Relaxed structures from a DFT study of EtSH adsorbed on hydroxylated β-Ga2O3(010), with 5.8 terminal OH and 5.8 bridging OH per nm²

They can include metastable forms and reference structures, such as a clean host or a free molecule. Learned potentials proposed many of the starting structures, and made any amorphous part.

A slab (C2Ga48H38O88S), relaxed in r2SCAN+rVV10 with the first 64 atoms held:
177
Lattice="11.595 0 0 -2.9132 11.8541 0 0 0 33" pbc="T T F"
H 0.086 2.013 5
H 5.877 2.017 5.003
H 3.481 5.823 5.08
H 9.279 5.826 5.08
H 0.776 6.104 5.14
H 6.575 6.106 5.142
H 3.143 9.469 5.338
H 8.938 9.467 5.337
O 2.661 6.245 5.365
O 8.458 6.245 5.366
O -0.102 5.953 5.536
O 5.697 5.956 5.538
O 2.764 10.25 5.752
O 8.56 10.249 5.751
O -0.211 1.915 5.909
O 5.583 1.913 5.912
H -0.789 7.461 6.334
H 5.008 7.463 6.335
H 4.661 0.448 6.402
H 10.461 0.448 6.402
H -1.98 11.414 6.382
H 3.818 11.414 6.382
H 4.384 3.201 6.571
H 10.173 3.206 6.567
Ga 0.117 4.928 7.009
Ga 5.914 4.929 7.009
Ga 2.827 6.977 6.999
Ga 8.624 6.977 7
O 1.466 0.061 7.066
O 7.263 0.061 7.067
O -1.32 7.886 7.054
O 4.476 7.888 7.054
O 1.3 11.826 7.138
O 7.098 11.827 7.137
O 1.547 3.789 7.156
O 7.344 3.789 7.156
O 4.306 3.982 7.152
O 10.102 3.982 7.155
O 1.374 8.075 7.207
O 7.172 8.075 7.207
Ga 1.709 9.922 7.244
Ga 7.506 9.922 7.244
Ga 1.116 1.959 7.26
Ga 6.912 1.959 7.261
Ga 2.921 4.041 8.534
Ga 8.717 4.042 8.535
Ga 4.236 1.048 8.644
Ga 10.034 1.049 8.644
O 2.686 2.036 8.598
O 8.483 2.036 8.598
O 0.06 5.902 8.586
O 5.857 5.903 8.587
O 2.857 5.961 8.554
O 8.654 5.961 8.554
Ga -0.029 7.827 8.558
Ga 5.768 7.827 8.558
O 0.17 9.835 8.603
O 5.967 9.835 8.604
Ga -1.381 10.825 8.586
Ga 4.416 10.825 8.587
O 2.834 9.941 8.747
O 8.632 9.941 8.747
O 0.025 1.931 8.768
O 5.823 1.93 8.769
O -1.293 7.879 10.04
O 4.507 7.881 10.039
O 1.544 3.851 10.138
O 7.338 3.851 10.135
O 4.144 3.983 10.066
O 9.947 3.982 10.054
Ga -0.033 4.839 10.074
Ga 5.758 4.841 10.076
Ga 2.901 7.001 10.07
Ga 8.695 7.001 10.069
O 1.329 8.008 10.137
O 7.127 8.011 10.136
O -1.4 11.822 10.148
O 4.277 0.044 10.185
O 10.073 0.051 10.188
Ga 1.33 1.881 10.215
Ga 7.125 1.874 10.221
Ga 1.55 9.987 10.21
Ga 7.342 9.993 10.206
O 4.391 11.818 10.155
Ga 8.779 4.044 11.57
Ga 2.993 4.052 11.607
O 0.039 5.893 11.586
O 5.831 5.893 11.586
O 2.813 5.971 11.593
O 8.61 5.96 11.588
Ga -0.125 7.809 11.563
Ga 5.675 7.816 11.564
O 0.096 9.791 11.641
O 5.891 9.812 11.636
Ga 4.357 1.065 11.723
Ga 10.148 1.067 11.73
O 0.167 1.934 11.744
O 5.966 1.935 11.746
O 2.778 2.058 11.651
O 8.571 2.064 11.658
O 2.71 9.926 11.739
O 8.505 9.941 11.734
Ga -1.472 10.8 11.685
Ga 4.316 10.809 11.706
O 10.073 3.996 13.031
O -1.415 7.86 13.015
O 4.387 7.889 13.011
O 4.234 4.017 13.087
Ga 0.073 4.868 13.103
Ga 5.831 4.877 13.111
Ga 2.816 6.98 13.125
Ga 8.588 6.979 13.114
O 7.038 7.966 13.136
O 4.282 0.014 13.232
Ga 1.442 1.896 13.217
O 1.631 3.907 13.176
O 7.411 3.91 13.191
O 1.24 7.947 13.171
Ga 1.448 9.95 13.227
Ga 7.234 9.97 13.21
O -1.413 11.816 13.224
O 10.078 0.044 13.259
Ga 7.215 1.895 13.26
O 4.366 11.827 13.253
Ga 8.963 4.014 14.532
Ga -0.297 7.846 14.523
Ga 5.503 7.866 14.524
O 2.803 2.119 14.607
O 8.613 2.16 14.612
O 0.082 5.936 14.63
O 5.915 5.987 14.597
O 0.042 9.7 14.604
O 5.857 9.711 14.585
O 5.859 1.93 14.674
O 0.111 1.959 14.699
Ga 3.113 4.009 14.668
O 8.63 5.931 14.65
O 2.899 5.957 14.664
O 2.75 9.9 14.738
O 8.542 9.867 14.728
Ga 4.242 1.011 14.788
Ga 10.053 1.06 14.819
Ga -1.414 10.796 14.761
Ga 4.405 10.809 14.799
H 5.71 2.764 15.178
H -0.469 5.494 15.317
H 5.47 5.483 15.32
H 9.165 6.437 15.327
H 0.666 1.651 15.438
H 3.398 6.474 15.36
H 7.994 10.284 15.432
H 2.216 10.301 15.463
O 4.673 4.016 15.811
O 10.107 4.137 16.016
O -1.36 7.528 16.02
O 4.482 7.561 16.046
O 10.257 0.018 16.292
O -1.417 11.733 16.318
O 1.48 11.844 16.278
H 0.422 3.913 16.378
H -1.797 8.311 16.367
O 4.596 11.525 16.439
H 4.112 8.348 16.455
H 6.74 0.189 16.7
H -2.307 11.705 16.707
H 0.606 11.669 16.657
H 6.455 11.714 16.664
H 4.5 4.016 16.755
S 1.668 4.24 16.818
H 9.706 4.539 16.792
H 2.302 1.935 17.082
C 1.985 2.715 17.773
H -0.067 2.042 17.91
H 2.822 2.96 18.431
C 0.77 2.282 18.57
H 1.009 1.385 19.144
H 0.446 3.061 19.262

A slab (C2Ga48H38O88S), relaxed in r2SCAN+rVV10 with the first 64 atoms held:
177
Lattice="11.595 0 0 -2.9132 11.8541 0 0 0 33" pbc="T T F"
H 0.086 2.013 5
H 5.877 2.017 5.003
H 3.481 5.823 5.08
H 9.279 5.826 5.08
H 0.776 6.104 5.14
H 6.575 6.106 5.142
H 3.143 9.469 5.338
H 8.938 9.467 5.337
O 2.661 6.245 5.365
O 8.458 6.245 5.366
O -0.102 5.953 5.536
O 5.697 5.956 5.538
O 2.764 10.25 5.752
O 8.56 10.249 5.751
O -0.211 1.915 5.909
O 5.583 1.913 5.912
H -0.789 7.461 6.334
H 5.008 7.463 6.335
H 4.661 0.448 6.402
H 10.461 0.448 6.402
H -1.98 11.414 6.382
H 3.818 11.414 6.382
H 4.384 3.201 6.571
H 10.173 3.206 6.567
Ga 0.117 4.928 7.009
Ga 5.914 4.929 7.009
Ga 2.827 6.977 6.999
Ga 8.624 6.977 7
O 1.466 0.061 7.066
O 7.263 0.061 7.067
O -1.32 7.886 7.054
O 4.476 7.888 7.054
O 1.3 11.826 7.138
O 7.098 11.827 7.137
O 1.547 3.789 7.156
O 7.344 3.789 7.156
O 4.306 3.982 7.152
O 10.102 3.982 7.155
O 1.374 8.075 7.207
O 7.172 8.075 7.207
Ga 1.709 9.922 7.244
Ga 7.506 9.922 7.244
Ga 1.116 1.959 7.26
Ga 6.912 1.959 7.261
Ga 2.921 4.041 8.534
Ga 8.717 4.042 8.535
Ga 4.236 1.048 8.644
Ga 10.034 1.049 8.644
O 2.686 2.036 8.598
O 8.483 2.036 8.598
O 0.06 5.902 8.586
O 5.857 5.903 8.587
O 2.857 5.961 8.554
O 8.654 5.961 8.554
Ga -0.029 7.827 8.558
Ga 5.768 7.827 8.558
O 0.17 9.835 8.603
O 5.967 9.835 8.604
Ga -1.381 10.825 8.586
Ga 4.416 10.825 8.587
O 2.834 9.941 8.747
O 8.632 9.941 8.747
O 0.025 1.931 8.768
O 5.823 1.93 8.769
O 9.946 3.978 10.049
O -1.295 7.879 10.037
O 4.505 7.878 10.04
O 1.543 3.848 10.142
O 7.337 3.849 10.132
O 4.143 3.979 10.065
Ga -0.033 4.833 10.066
Ga 5.755 4.837 10.071
Ga 2.898 6.998 10.074
Ga 8.694 7.002 10.072
O 1.329 8.01 10.136
O 7.127 8.012 10.136
O 4.277 0.046 10.185
O 10.071 0.053 10.19
Ga 1.33 1.876 10.221
Ga 7.126 1.871 10.22
Ga 1.548 9.989 10.208
Ga 7.346 9.995 10.208
O -1.398 11.819 10.155
O 4.393 11.816 10.156
Ga 2.991 4.045 11.606
Ga 8.773 4.044 11.558
O 0.041 5.897 11.568
O 5.832 5.892 11.578
O 2.811 5.962 11.596
O 8.606 5.959 11.591
Ga -0.127 7.815 11.559
Ga 5.675 7.814 11.562
O 0.091 9.797 11.641
O 5.892 9.805 11.637
Ga 4.354 1.066 11.724
Ga 10.152 1.071 11.734
O 0.176 1.923 11.747
O 5.964 1.934 11.743
O 2.776 2.059 11.664
O 8.57 2.063 11.661
O 2.711 9.927 11.735
O 8.509 9.947 11.735
Ga -1.474 10.816 11.708
Ga 4.319 10.807 11.705
O 10.073 4.008 13.008
O -1.415 7.851 13.014
O 4.388 7.874 13.013
O 4.239 4.021 13.082
Ga 0.075 4.878 13.079
Ga 5.837 4.882 13.103
Ga 2.815 6.967 13.133
Ga 8.592 6.968 13.128
O 7.043 7.957 13.137
O 4.273 0.014 13.229
O 1.625 3.906 13.197
O 7.411 3.907 13.183
O 1.245 7.94 13.157
Ga 1.45 9.949 13.219
Ga 7.238 9.962 13.21
O 10.066 0.035 13.255
Ga 1.433 1.897 13.255
Ga 7.199 1.889 13.26
O -1.435 11.823 13.266
O 4.362 11.822 13.255
Ga 8.966 3.995 14.502
Ga -0.288 7.855 14.515
Ga 5.507 7.862 14.523
O 0.025 1.965 14.636
O 2.804 2.13 14.629
O 8.58 2.156 14.63
O 0.088 5.946 14.604
O 5.935 5.988 14.589
O 0.051 9.698 14.578
O 5.853 9.705 14.583
O 5.842 1.923 14.667
Ga 3.147 4.007 14.668
O 2.895 5.948 14.683
O 8.656 5.903 14.668
O 2.747 9.885 14.732
O 8.539 9.855 14.707
Ga 4.227 0.998 14.793
Ga 10.009 1.022 14.821
Ga -1.413 10.779 14.795
Ga 4.396 10.796 14.799
H 0.002 2.733 15.224
H 5.713 2.752 15.183
H -0.461 5.528 15.3
H 5.5 5.471 15.311
H 9.175 6.407 15.357
H 3.415 6.469 15.365
H 8.003 10.233 15.439
H 2.209 10.291 15.453
O 4.712 4.029 15.803
O 10.228 4.056 15.928
O -1.322 7.522 16.024
O 4.485 7.544 16.043
O 10.252 0.016 16.304
O 1.484 11.818 16.27
O 4.581 11.517 16.438
H 0.518 4.329 16.526
H -1.667 8.306 16.461
H 4.108 8.327 16.454
O -1.341 11.441 16.47
H 6.706 0.147 16.708
H 4.534 4.105 16.744
H 0.609 11.637 16.651
H -2.231 11.704 16.748
H 6.46 11.692 16.686
H 9.835 4.046 16.806
H 1.534 1.854 16.863
S 1.802 4.237 16.933
C 1.687 2.567 17.67
H 3.817 2.186 17.766
H 0.818 2.572 18.329
C 2.955 2.243 18.434
H 2.855 1.26 18.896
H 3.156 2.976 19.218

A slab (C2Ga48H38O88S), relaxed in r2SCAN+rVV10 with the first 64 atoms held:
177
Lattice="11.595 0 0 -2.9132 11.8541 0 0 0 33" pbc="T T F"
H 0.086 2.013 5
H 5.877 2.017 5.003
H 3.481 5.823 5.08
H 9.279 5.826 5.08
H 0.776 6.104 5.14
H 6.575 6.106 5.142
H 3.143 9.469 5.338
H 8.938 9.467 5.337
O 2.661 6.245 5.365
O 8.458 6.245 5.366
O -0.102 5.953 5.536
O 5.697 5.956 5.538
O 2.764 10.25 5.752
O 8.56 10.249 5.751
O -0.211 1.915 5.909
O 5.583 1.913 5.912
H -0.789 7.461 6.334
H 5.008 7.463 6.335
H 4.661 0.448 6.402
H 10.461 0.448 6.402
H -1.98 11.414 6.382
H 3.818 11.414 6.382
H 4.384 3.201 6.571
H 10.173 3.206 6.567
Ga 0.117 4.928 7.009
Ga 5.914 4.929 7.009
Ga 2.827 6.977 6.999
Ga 8.624 6.977 7
O 1.466 0.061 7.066
O 7.263 0.061 7.067
O -1.32 7.886 7.054
O 4.476 7.888 7.054
O 1.3 11.826 7.138
O 7.098 11.827 7.137
O 1.547 3.789 7.156
O 7.344 3.789 7.156
O 4.306 3.982 7.152
O 10.102 3.982 7.155
O 1.374 8.075 7.207
O 7.172 8.075 7.207
Ga 1.709 9.922 7.244
Ga 7.506 9.922 7.244
Ga 1.116 1.959 7.26
Ga 6.912 1.959 7.261
Ga 2.921 4.041 8.534
Ga 8.717 4.042 8.535
Ga 4.236 1.048 8.644
Ga 10.034 1.049 8.644
O 2.686 2.036 8.598
O 8.483 2.036 8.598
O 0.06 5.902 8.586
O 5.857 5.903 8.587
O 2.857 5.961 8.554
O 8.654 5.961 8.554
Ga -0.029 7.827 8.558
Ga 5.768 7.827 8.558
O 0.17 9.835 8.603
O 5.967 9.835 8.604
Ga -1.381 10.825 8.586
Ga 4.416 10.825 8.587
O 2.834 9.941 8.747
O 8.632 9.941 8.747
O 0.025 1.931 8.768
O 5.823 1.93 8.769
O 9.947 3.98 10.049
O -1.292 7.885 10.04
O 4.506 7.878 10.043
O 1.541 3.849 10.135
O 7.34 3.849 10.131
O 4.15 3.983 10.05
Ga -0.036 4.84 10.071
Ga 5.763 4.842 10.076
Ga 2.896 7.006 10.068
Ga 8.698 7.004 10.072
O 1.329 8.018 10.138
O 7.127 8.009 10.141
O 10.075 0.043 10.185
O 4.274 0.05 10.19
Ga 1.33 1.871 10.221
Ga 7.128 1.87 10.214
Ga 1.547 9.995 10.21
Ga 7.347 9.987 10.214
O -1.405 11.815 10.156
O 4.397 11.812 10.156
O 8.576 2.054 11.647
Ga 2.982 4.049 11.566
Ga 8.782 4.047 11.565
O 0.044 5.906 11.571
O 5.847 5.891 11.589
O 2.81 5.967 11.586
O 8.617 5.965 11.592
Ga -0.127 7.824 11.567
Ga 5.673 7.806 11.569
O 0.09 9.811 11.649
O 5.893 9.789 11.65
Ga 4.351 1.066 11.735
Ga 10.155 1.061 11.726
O 0.173 1.922 11.745
O 5.969 1.926 11.737
O 2.775 2.063 11.656
O 2.704 9.943 11.744
O 8.506 9.93 11.747
Ga -1.484 10.815 11.711
Ga 4.324 10.799 11.703
O 4.269 4.016 13.015
O 10.083 4.006 13.009
O -1.419 7.857 13.021
O 4.389 7.853 13.023
Ga 0.071 4.896 13.092
Ga 5.874 4.862 13.108
Ga 2.794 6.98 13.119
Ga 8.602 6.952 13.141
O 1.233 7.958 13.149
O 10.074 0.017 13.241
Ga 7.225 1.886 13.226
O 1.626 3.914 13.177
O 7.45 3.911 13.155
O 7.043 7.937 13.182
Ga 7.246 9.947 13.237
Ga 1.437 9.973 13.226
O 4.286 0.053 13.273
Ga 1.42 1.899 13.258
O -1.43 11.829 13.26
O 4.375 11.815 13.25
Ga 3.182 4.017 14.533
Ga 8.988 3.99 14.527
Ga 5.503 7.83 14.537
Ga -0.301 7.858 14.53
O 5.834 2.057 14.596
O 8.599 2.138 14.592
O 2.792 2.168 14.617
O 5.882 5.92 14.632
O 0.091 5.96 14.611
O 0.055 9.704 14.594
O 5.844 9.69 14.601
O 0.042 1.948 14.664
O 2.821 5.933 14.657
O 8.649 5.889 14.681
O 2.747 9.872 14.729
O 8.551 9.908 14.75
Ga 10.028 1.011 14.799
Ga 4.25 1.085 14.825
Ga -1.389 10.815 14.809
Ga 4.395 10.794 14.793
H -0.065 2.752 15.212
H -0.364 5.472 15.338
H 3.363 6.429 15.334
H 6.174 2.477 15.411
H 5.407 5.434 15.351
H 9.175 6.393 15.367
H 2.209 10.27 15.448
H 8.014 10.314 15.47
O 10.336 4.024 15.854
O 4.328 4.121 16
O -1.356 7.537 16.024
O 4.45 7.524 16.037
O 4.495 0.076 16.31
O 7.287 11.844 16.281
H -1.749 8.319 16.421
H 4.057 8.316 16.415
O -1.179 11.55 16.438
O 4.431 11.596 16.417
H 0.962 0.203 16.71
H 6.424 11.678 16.688
H 0.701 11.757 16.692
H 3.514 11.762 16.692
H 10.011 3.964 16.758
H 3.921 4.51 16.779
H 7.644 1.75 16.971
S 7.425 3.057 17.249
H 5.214 2.418 17.913
C 6.076 2.809 18.455
H 5.827 3.813 18.802
H 6.745 0.909 19.232
C 6.48 1.902 19.601
H 7.337 2.302 20.142
H 5.648 1.789 20.3

A slab (C2Ga48H38O88S), relaxed in r2SCAN+rVV10 with the first 64 atoms held:
177
Lattice="11.595 0 0 -2.9132 11.8541 0 0 0 33" pbc="T T F"
H 0.086 2.013 5
H 5.877 2.017 5.003
H 3.481 5.823 5.08
H 9.279 5.826 5.08
H 0.776 6.104 5.14
H 6.575 6.106 5.142
H 3.143 9.469 5.338
H 8.938 9.467 5.337
O 2.661 6.245 5.365
O 8.458 6.245 5.366
O -0.102 5.953 5.536
O 5.697 5.956 5.538
O 2.764 10.25 5.752
O 8.56 10.249 5.751
O -0.211 1.915 5.909
O 5.583 1.913 5.912
H -0.789 7.461 6.334
H 5.008 7.463 6.335
H 4.661 0.448 6.402
H 10.461 0.448 6.402
H -1.98 11.414 6.382
H 3.818 11.414 6.382
H 4.384 3.201 6.571
H 10.173 3.206 6.567
Ga 0.117 4.928 7.009
Ga 5.914 4.929 7.009
Ga 2.827 6.977 6.999
Ga 8.624 6.977 7
O 1.466 0.061 7.066
O 7.263 0.061 7.067
O -1.32 7.886 7.054
O 4.476 7.888 7.054
O 1.3 11.826 7.138
O 7.098 11.827 7.137
O 1.547 3.789 7.156
O 7.344 3.789 7.156
O 4.306 3.982 7.152
O 10.102 3.982 7.155
O 1.374 8.075 7.207
O 7.172 8.075 7.207
Ga 1.709 9.922 7.244
Ga 7.506 9.922 7.244
Ga 1.116 1.959 7.26
Ga 6.912 1.959 7.261
Ga 2.921 4.041 8.534
Ga 8.717 4.042 8.535
Ga 4.236 1.048 8.644
Ga 10.034 1.049 8.644
O 2.686 2.036 8.598
O 8.483 2.036 8.598
O 0.06 5.902 8.586
O 5.857 5.903 8.587
O 2.857 5.961 8.554
O 8.654 5.961 8.554
Ga -0.029 7.827 8.558
Ga 5.768 7.827 8.558
O 0.17 9.835 8.603
O 5.967 9.835 8.604
Ga -1.381 10.825 8.586
Ga 4.416 10.825 8.587
O 2.834 9.941 8.747
O 8.632 9.941 8.747
O 0.025 1.931 8.768
O 5.823 1.93 8.769
O 9.947 3.979 10.047
O -1.294 7.88 10.038
O 4.504 7.879 10.04
O 1.543 3.849 10.14
O 7.337 3.849 10.132
O 4.145 3.982 10.062
Ga -0.033 4.836 10.069
Ga 5.757 4.839 10.072
Ga 2.898 7 10.074
Ga 8.694 7.003 10.07
O 1.328 8.01 10.137
O 7.127 8.014 10.137
O 4.276 0.045 10.185
O 10.073 0.051 10.188
Ga 1.331 1.875 10.222
Ga 7.126 1.869 10.219
Ga 1.549 9.989 10.21
Ga 7.347 9.995 10.211
O -1.399 11.817 10.156
O 4.393 11.814 10.157
Ga 2.988 4.045 11.598
Ga 8.776 4.044 11.556
O 0.044 5.899 11.573
O 5.836 5.899 11.576
O 2.812 5.964 11.596
O 8.605 5.96 11.587
Ga -0.127 7.814 11.56
Ga 5.674 7.82 11.562
O 0.091 9.793 11.646
O 5.893 9.803 11.641
Ga 4.352 1.063 11.726
Ga 10.153 1.071 11.73
O 0.175 1.927 11.746
O 5.964 1.928 11.739
O 2.777 2.061 11.661
O 8.571 2.062 11.658
O 2.712 9.921 11.738
O 8.511 9.945 11.741
Ga -1.472 10.816 11.711
Ga 4.319 10.803 11.705
O 10.073 4.013 13.001
O -1.416 7.846 13.014
O 4.388 7.867 13.02
O 4.25 4.027 13.064
Ga 0.074 4.886 13.092
Ga 5.847 4.888 13.098
Ga 2.812 6.962 13.136
Ga 8.592 6.961 13.127
O 7.049 7.962 13.147
O 4.273 0.004 13.229
O 10.069 0.033 13.249
O 1.629 3.912 13.194
O 7.412 3.907 13.177
O 1.245 7.937 13.167
Ga 1.448 9.941 13.223
Ga 7.249 9.964 13.223
Ga 1.425 1.902 13.26
Ga 7.204 1.886 13.253
O -1.435 11.829 13.264
O 4.362 11.817 13.254
Ga 8.965 3.995 14.499
Ga -0.305 7.85 14.523
Ga 5.514 7.864 14.523
O 5.846 1.924 14.648
O 0.028 1.979 14.647
O 2.819 2.131 14.609
O 8.58 2.154 14.622
Ga 3.165 4.001 14.638
O 0.101 5.948 14.623
O 5.934 5.99 14.592
O 0.045 9.695 14.589
O 5.853 9.706 14.587
O 2.908 5.936 14.691
O 8.648 5.899 14.663
O 2.747 9.881 14.74
O 8.545 9.89 14.742
Ga 4.236 0.992 14.79
Ga 10.017 1.029 14.81
Ga -1.399 10.806 14.807
Ga 4.397 10.8 14.801
H 5.703 2.769 15.136
H -0.076 2.791 15.18
H -0.391 5.474 15.335
H 5.522 5.476 15.327
H 9.181 6.394 15.35
H 3.455 6.459 15.35
H 2.213 10.293 15.46
H 8.008 10.308 15.456
O 4.726 4.029 15.787
O 10.267 4.068 15.857
O -1.36 7.537 16.023
O 4.483 7.548 16.049
O 10.239 0.011 16.288
O 1.509 11.849 16.289
H -1.795 8.325 16.365
H 4.079 8.34 16.415
O 4.559 11.511 16.446
O -1.267 11.55 16.442
H 0.797 0.067 16.716
H 6.667 0.118 16.71
H 4.57 3.863 16.719
H 1.539 6.868 16.687
H 0.625 11.685 16.662
H 6.446 11.696 16.671
S 1.711 3.912 16.849
H 10.008 3.866 16.759
H 2.449 2.9 17.341
H 3.369 5.493 17.637
C 1.466 6.504 17.712
C 2.334 5.275 17.906
H 0.415 6.304 17.92
H 1.807 7.296 18.38
H 2.294 4.917 18.934

A slab (Ga48H32O88), relaxed in r2SCAN+rVV10 with the first 64 atoms held:
168
Lattice="11.595 0 0 -2.9132 11.8541 0 0 0 29" pbc="T T F"
H 0.086 2.013 5
H 5.877 2.017 5.003
H 3.481 5.823 5.08
H 9.279 5.826 5.08
H 0.776 6.104 5.14
H 6.575 6.106 5.142
H 3.143 9.469 5.338
H 8.938 9.467 5.337
O 2.661 6.245 5.365
O 8.458 6.245 5.366
O -0.102 5.953 5.536
O 5.697 5.956 5.538
O 2.764 10.25 5.752
O 8.56 10.249 5.751
O -0.211 1.915 5.909
O 5.583 1.913 5.912
H -0.789 7.461 6.334
H 5.008 7.463 6.335
H 4.661 0.448 6.402
H 10.461 0.448 6.402
H -1.98 11.414 6.382
H 3.818 11.414 6.382
H 4.384 3.201 6.571
H 10.173 3.206 6.567
Ga 0.117 4.928 7.009
Ga 5.914 4.929 7.009
Ga 2.827 6.977 6.999
Ga 8.624 6.977 7
O 1.466 0.061 7.066
O 7.263 0.061 7.067
O -1.32 7.886 7.054
O 4.476 7.888 7.054
O 1.3 11.826 7.138
O 7.098 11.827 7.137
O 1.547 3.789 7.156
O 7.344 3.789 7.156
O 4.306 3.982 7.152
O 10.102 3.982 7.155
O 1.374 8.075 7.207
O 7.172 8.075 7.207
Ga 1.709 9.922 7.244
Ga 7.506 9.922 7.244
Ga 1.116 1.959 7.26
Ga 6.912 1.959 7.261
Ga 2.921 4.041 8.534
Ga 8.717 4.042 8.535
Ga 4.236 1.048 8.644
Ga 10.034 1.049 8.644
O 2.686 2.036 8.598
O 8.483 2.036 8.598
O 0.06 5.902 8.586
O 5.857 5.903 8.587
O 2.857 5.961 8.554
O 8.654 5.961 8.554
Ga -0.029 7.827 8.558
Ga 5.768 7.827 8.558
O 0.17 9.835 8.603
O 5.967 9.835 8.604
Ga -1.381 10.825 8.586
Ga 4.416 10.825 8.587
O 2.834 9.941 8.747
O 8.632 9.941 8.747
O 0.025 1.931 8.768
O 5.823 1.93 8.769
O 4.151 3.978 10.046
O -1.29 7.876 10.043
O 4.506 7.886 10.039
O 1.542 3.847 10.13
O 7.339 3.849 10.134
O 9.947 3.982 10.052
Ga -0.035 4.842 10.075
Ga 5.763 4.839 10.069
Ga 2.901 7.005 10.07
Ga 8.694 7.003 10.071
O 1.331 8.011 10.141
O 7.128 8.016 10.138
O 4.276 0.046 10.188
O 10.073 0.05 10.188
Ga 1.329 1.869 10.214
Ga 7.129 1.871 10.221
Ga 1.55 9.99 10.215
Ga 7.344 9.993 10.211
O -1.402 11.814 10.155
O 4.394 11.815 10.157
Ga 2.984 4.047 11.559
Ga 8.783 4.045 11.57
O 0.051 5.892 11.586
O 5.842 5.905 11.569
O 2.821 5.964 11.588
O 8.61 5.963 11.589
Ga -0.124 7.809 11.569
Ga 5.671 7.823 11.565
O 0.095 9.793 11.648
O 5.887 9.809 11.648
Ga 4.36 1.06 11.732
Ga 10.148 1.065 11.732
O 0.17 1.927 11.74
O 5.973 1.922 11.745
O 2.78 2.054 11.654
O 8.574 2.062 11.655
O 8.501 9.943 11.744
Ga -1.475 10.801 11.703
Ga 4.315 10.817 11.714
O 2.704 9.943 11.752
O 4.296 4.002 12.999
O 10.079 4.004 13.016
O -1.412 7.85 13.021
O 4.377 7.856 13.016
O 1.654 3.912 13.149
Ga 0.081 4.869 13.107
Ga 5.88 4.894 13.087
Ga 2.8 6.957 13.134
Ga 8.591 6.974 13.125
Ga 1.431 1.885 13.224
O 7.432 3.912 13.176
O 1.243 7.94 13.175
O 7.032 7.955 13.151
Ga 1.441 9.958 13.241
Ga 7.234 9.971 13.228
O -1.418 11.817 13.247
O 4.266 0.035 13.258
O 10.074 0.05 13.265
Ga 7.215 1.901 13.26
O 4.364 11.832 13.263
Ga 3.205 3.998 14.506
Ga 9.005 4.011 14.542
Ga -0.297 7.832 14.535
Ga 5.494 7.857 14.526
O 0.047 2.021 14.618
O 2.768 2.166 14.642
O 8.59 2.169 14.623
O 0.087 5.923 14.631
O 5.89 5.959 14.606
O 0.04 9.688 14.592
O 5.841 9.702 14.587
O 5.821 1.962 14.652
O 2.852 5.889 14.673
O 8.627 5.92 14.66
O 8.537 9.88 14.732
Ga 4.205 1.03 14.821
Ga 10.032 1.064 14.825
O 2.742 9.909 14.752
Ga -1.408 10.794 14.795
Ga 4.398 10.813 14.812
H 5.758 2.746 15.228
H -0.399 5.434 15.344
H 5.436 5.473 15.334
H 9.162 6.421 15.341
H 3.383 6.399 15.355
H 8.002 10.297 15.447
H 0.471 2.195 15.466
H 2.206 10.323 15.47
O 4.523 4.04 15.865
O 10.188 4.12 15.982
O -1.355 7.523 16.03
O 4.433 7.526 16.015
O 10.282 0.031 16.288
O 1.493 11.851 16.287
H -1.742 8.312 16.419
H 4.037 8.305 16.415
O -1.31 11.613 16.397
O 4.597 11.552 16.439
H 6.712 0.155 16.727
H 0.623 11.703 16.694
H 6.497 11.735 16.696
H -2.197 11.803 16.735
H 4.218 4.029 16.776
H 9.793 4.431 16.801
